Relaxed structures from a DFT study of the reaction SiH2(g) + CH3* → CH2(SiH3)* (insertion in a surface bond) at a surface C atom on otherwise H-covered 4H-SiC(000-1)

They can include metastable forms and reference structures, such as a clean host or a free molecule. Learned potentials proposed many of the starting structures, and made any amorphous part.

A slab (C49H28Si49), relaxed in r2SCAN+rVV10 with the first 36 atoms held:
126
Lattice="10.6518 0 0 -5.3259 9.2247 0 0 0 27.5" pbc="T T F"
H 3.551 0 6
H 8.877 0 6
H 0.888 1.538 6
H 6.213 1.538 6
H -1.775 3.075 6
H 3.551 3.075 6
H 0.888 4.612 6
H 6.213 4.612 6
H -1.775 6.15 6
H 3.551 6.15 6
H -4.438 7.687 6
H 0.888 7.687 6
Si 3.551 0 7.49
Si 8.877 0 7.49
Si 0.888 1.538 7.49
Si 6.213 1.538 7.49
Si -1.775 3.075 7.49
Si 3.551 3.075 7.49
Si 0.888 4.612 7.49
Si 6.213 4.612 7.49
Si -1.775 6.15 7.49
Si 3.551 6.15 7.49
Si -4.438 7.687 7.49
Si 0.888 7.687 7.49
C 0 0 8.117
C 5.326 0 8.117
C 2.663 1.538 8.117
C 7.989 1.538 8.117
C 0 3.075 8.117
C 5.326 3.075 8.117
C -2.663 4.612 8.117
C 2.663 4.612 8.117
C 0 6.15 8.117
C 5.326 6.15 8.117
C -2.663 7.687 8.117
C 2.663 7.687 8.117
Si 0 0 10.007
Si 5.326 0.001 10.008
Si 2.663 1.537 10.006
Si 7.989 1.537 10.008
Si -0.001 3.075 10.008
Si 5.326 3.075 10.008
Si -2.663 4.612 10.008
Si 2.663 4.612 10.007
Si 0 6.15 10.007
Si 5.326 6.15 10.008
Si -2.663 7.688 10.007
Si 2.663 7.687 10.007
C 3.55 0.001 10.641
C 8.877 0 10.641
C 0.888 1.537 10.641
C 6.214 1.539 10.644
C 3.551 3.075 10.64
C 8.875 3.075 10.643
C 0.888 4.612 10.641
C 6.214 4.612 10.644
C -1.776 6.15 10.641
C 3.551 6.149 10.642
C -4.438 7.687 10.642
C 0.888 7.687 10.64
Si 3.55 0 12.524
Si 8.876 0 12.524
Si 0.887 1.537 12.524
Si 6.213 1.538 12.529
Si -1.775 3.075 12.528
Si 3.549 3.072 12.522
Si 0.888 4.613 12.524
Si 6.214 4.611 12.528
Si -1.773 6.15 12.523
Si 3.549 6.152 12.525
Si -4.439 7.689 12.525
Si 0.889 7.688 12.523
C -0.886 7.689 13.149
C 1.775 0 13.155
C 7.102 0 13.154
C -0.888 1.536 13.152
C 4.437 1.539 13.154
C 1.776 3.075 13.152
C 7.099 3.078 13.168
C -0.887 4.612 13.152
C 4.436 4.61 13.153
C -3.551 6.149 13.154
C 1.775 6.15 13.156
C 4.438 7.687 13.154
Si 1.776 0.001 15.048
Si -0.885 1.536 15.042
Si 4.434 1.54 15.044
Si 1.777 3.074 15.041
Si -0.886 4.612 15.044
Si 4.417 4.605 15.038
Si 1.774 6.149 15.049
Si -3.54 6.166 15.042
Si -0.884 7.69 15.038
Si 4.438 7.686 15.046
Si 1.776 9.223 15.045
Si 7.11 3.06 15.068
C 8.877 -0.001 15.64
C 0.888 1.537 15.64
C 6.21 1.531 15.646
C -1.767 3.072 15.642
C 0.888 4.611 15.641
C 6.214 4.617 15.63
C 3.552 6.148 15.644
C -1.77 6.155 15.631
C -4.439 7.688 15.645
C 0.888 7.688 15.641
C -1.774 9.224 15.64
C 3.547 3.072 15.689
H 8.877 0.003 16.741
H 0.869 1.536 16.74
H 6.219 1.515 16.746
H -1.761 3.072 16.741
H 0.873 4.61 16.741
H -1.765 6.16 16.729
H 3.56 6.158 16.744
H 0.883 7.69 16.741
H 6.213 7.685 16.745
H -1.767 9.209 16.74
H 6.054 4.729 16.756
C 3.526 3.057 17.236
H 2.944 2.217 17.626
H 4.53 2.965 17.661
H 3.089 3.97 17.653
H -2.498 4.844 18.278
H 6.809 3.131 18.453
Si 6.671 4.646 18.554

A slab (C49H28Si49), relaxed in r2SCAN+rVV10 with the first 36 atoms held:
126
Lattice="10.6518 0 0 -5.3259 9.2247 0 0 0 27.5" pbc="T T F"
H 3.551 0 6
H 8.877 0 6
H 0.888 1.538 6
H 6.213 1.538 6
H -1.775 3.075 6
H 3.551 3.075 6
H 0.888 4.612 6
H 6.213 4.612 6
H -1.775 6.15 6
H 3.551 6.15 6
H -4.438 7.687 6
H 0.888 7.687 6
Si 3.551 0 7.49
Si 8.877 0 7.49
Si 0.888 1.538 7.49
Si 6.213 1.538 7.49
Si -1.775 3.075 7.49
Si 3.551 3.075 7.49
Si 0.888 4.612 7.49
Si 6.213 4.612 7.49
Si -1.775 6.15 7.49
Si 3.551 6.15 7.49
Si -4.438 7.687 7.49
Si 0.888 7.687 7.49
C 0 0 8.117
C 5.326 0 8.117
C 2.663 1.538 8.117
C 7.989 1.538 8.117
C 0 3.075 8.117
C 5.326 3.075 8.117
C -2.663 4.612 8.117
C 2.663 4.612 8.117
C 0 6.15 8.117
C 5.326 6.15 8.117
C -2.663 7.687 8.117
C 2.663 7.687 8.117
Si 0 0 10.007
Si 5.326 0 10.008
Si 2.663 1.537 10.007
Si 7.989 1.537 10.007
Si 0 3.075 10.007
Si 5.326 3.075 10.007
Si -2.663 4.612 10.007
Si 2.663 4.613 10.007
Si 0 6.15 10.007
Si 5.326 6.15 10.007
Si -2.663 7.687 10.007
Si 2.663 7.687 10.007
C 3.551 0.001 10.643
C 8.876 0 10.641
C 0.888 1.537 10.642
C 6.213 1.538 10.643
C -1.776 3.075 10.641
C 3.551 3.075 10.641
C 0.888 4.612 10.641
C 6.213 4.612 10.642
C -1.775 6.15 10.641
C 3.551 6.149 10.642
C -4.438 7.687 10.642
C 0.888 7.687 10.641
Si 8.877 0 12.525
Si 0.887 1.536 12.525
Si 6.215 1.538 12.526
Si -1.775 3.074 12.524
Si 3.55 3.076 12.523
Si 0.888 4.614 12.525
Si 6.215 4.612 12.525
Si -1.776 6.15 12.524
Si 3.55 6.151 12.525
Si -4.439 7.687 12.525
Si 0.888 7.687 12.524
Si -1.777 9.223 12.526
C 1.775 0 13.157
C 7.101 0 13.154
C -0.887 1.537 13.154
C 4.437 1.54 13.156
C 1.778 3.074 13.155
C 7.101 3.075 13.156
C -0.888 4.612 13.151
C 4.437 4.61 13.155
C -3.551 6.15 13.154
C 1.776 6.15 13.153
C -0.887 7.687 13.154
C 4.438 7.687 13.154
Si -0.888 1.537 15.046
Si 4.44 1.533 15.042
Si 1.77 3.073 15.042
Si 7.104 3.075 15.048
Si -0.888 4.611 15.041
Si 4.441 4.616 15.042
Si -3.55 6.15 15.044
Si 1.775 6.151 15.046
Si -0.886 7.686 15.045
Si 4.438 7.686 15.045
Si -3.552 9.223 15.049
Si 1.776 9.222 15.045
C 3.551 -0.001 15.643
C 8.877 -0.001 15.641
C 0.887 1.536 15.644
C 6.213 1.537 15.642
C -1.773 3.075 15.641
C 0.887 4.612 15.635
C 6.214 4.612 15.643
C -1.775 6.149 15.639
C 3.551 6.149 15.642
C 0.888 7.687 15.642
C 6.213 7.685 15.642
C 3.548 3.079 15.69
H 0.869 1.541 16.745
H 6.227 1.521 16.743
H -1.766 3.077 16.742
H 0.858 4.629 16.735
H 6.226 4.629 16.744
H -1.773 6.147 16.74
H 3.543 6.17 16.743
H 0.892 7.677 16.743
H 6.211 7.683 16.743
H -1.767 9.205 16.743
H 3.551 9.222 16.742
C 3.578 3.031 17.215
H 3.04 2.186 17.645
H 4.582 3.059 17.647
H 3.098 4.007 17.602
H 1.154 3.32 18.915
Si 2.162 4.438 19.144
H 3.064 3.562 19.997

A slab (C49H28Si49), relaxed in r2SCAN+rVV10 with the first 36 atoms held:
126
Lattice="10.6518 0 0 -5.3259 9.2247 0 0 0 27.5" pbc="T T F"
H 3.551 0 6
H 8.877 0 6
H 0.888 1.538 6
H 6.213 1.538 6
H -1.775 3.075 6
H 3.551 3.075 6
H 0.888 4.612 6
H 6.213 4.612 6
H -1.775 6.15 6
H 3.551 6.15 6
H -4.438 7.687 6
H 0.888 7.687 6
Si 3.551 0 7.49
Si 8.877 0 7.49
Si 0.888 1.538 7.49
Si 6.213 1.538 7.49
Si -1.775 3.075 7.49
Si 3.551 3.075 7.49
Si 0.888 4.612 7.49
Si 6.213 4.612 7.49
Si -1.775 6.15 7.49
Si 3.551 6.15 7.49
Si -4.438 7.687 7.49
Si 0.888 7.687 7.49
C 0 0 8.117
C 5.326 0 8.117
C 2.663 1.538 8.117
C 7.989 1.538 8.117
C 0 3.075 8.117
C 5.326 3.075 8.117
C -2.663 4.612 8.117
C 2.663 4.612 8.117
C 0 6.15 8.117
C 5.326 6.15 8.117
C -2.663 7.687 8.117
C 2.663 7.687 8.117
Si 0 0 10.007
Si 5.326 0 10.008
Si 2.663 1.538 10.007
Si 7.989 1.537 10.007
Si 0 3.075 10.007
Si 5.326 3.075 10.007
Si -2.663 4.612 10.007
Si 2.663 4.613 10.007
Si 0 6.15 10.007
Si 5.326 6.15 10.007
Si -2.663 7.687 10.007
Si 2.663 7.687 10.007
C 3.551 0.001 10.643
C 8.876 0 10.641
C 0.888 1.538 10.642
C 6.213 1.538 10.643
C -1.776 3.075 10.641
C 3.551 3.075 10.641
C 0.888 4.612 10.642
C 6.213 4.612 10.642
C 3.551 6.15 10.642
C -1.775 6.15 10.641
C -4.438 7.688 10.642
C 0.888 7.687 10.641
Si 8.877 0 12.525
Si 0.887 1.536 12.525
Si 6.215 1.538 12.526
Si -1.775 3.075 12.525
Si 3.55 3.076 12.523
Si 0.887 4.614 12.525
Si 6.215 4.612 12.525
Si -1.775 6.15 12.524
Si 3.55 6.151 12.525
Si -4.438 7.687 12.525
Si 0.888 7.687 12.524
Si -1.777 9.224 12.526
C 1.775 0 13.157
C 7.101 0 13.154
C -0.887 1.538 13.154
C 4.437 1.54 13.156
C 1.778 3.074 13.154
C 7.101 3.075 13.157
C -0.888 4.612 13.152
C 4.437 4.611 13.155
C -3.551 6.15 13.154
C 1.776 6.15 13.154
C -0.887 7.687 13.154
C 4.438 7.687 13.154
Si -0.888 1.538 15.046
Si 4.44 1.534 15.043
Si 1.77 3.075 15.042
Si 7.104 3.075 15.049
Si -0.886 4.612 15.043
Si 4.44 4.616 15.041
Si 1.774 6.149 15.047
Si -3.549 6.15 15.045
Si -0.886 7.686 15.045
Si 4.438 7.687 15.046
Si -3.552 9.224 15.049
Si 1.776 9.223 15.045
C 3.551 0 15.644
C 8.876 0 15.642
C 0.887 1.537 15.645
C 6.213 1.537 15.644
C -1.773 3.075 15.642
C 0.887 4.612 15.637
C 6.214 4.612 15.644
C -1.775 6.149 15.641
C 3.55 6.149 15.643
C 0.888 7.687 15.642
C 6.213 7.686 15.643
C 3.548 3.079 15.687
H 0.869 1.542 16.745
H 6.227 1.522 16.744
H -1.766 3.078 16.743
H 0.87 4.617 16.737
H 6.227 4.629 16.744
H -1.77 6.146 16.741
H 3.548 6.168 16.743
H 0.89 7.681 16.743
H 6.211 7.684 16.744
H -1.768 9.204 16.744
H 3.55 9.223 16.742
C 3.582 3.04 17.224
H 3.079 2.164 17.641
H 4.591 3.082 17.638
H 3.055 3.971 17.593
H 2.05 5.44 18.717
H 1.103 3.482 18.866
Si 2.375 4.118 19.42
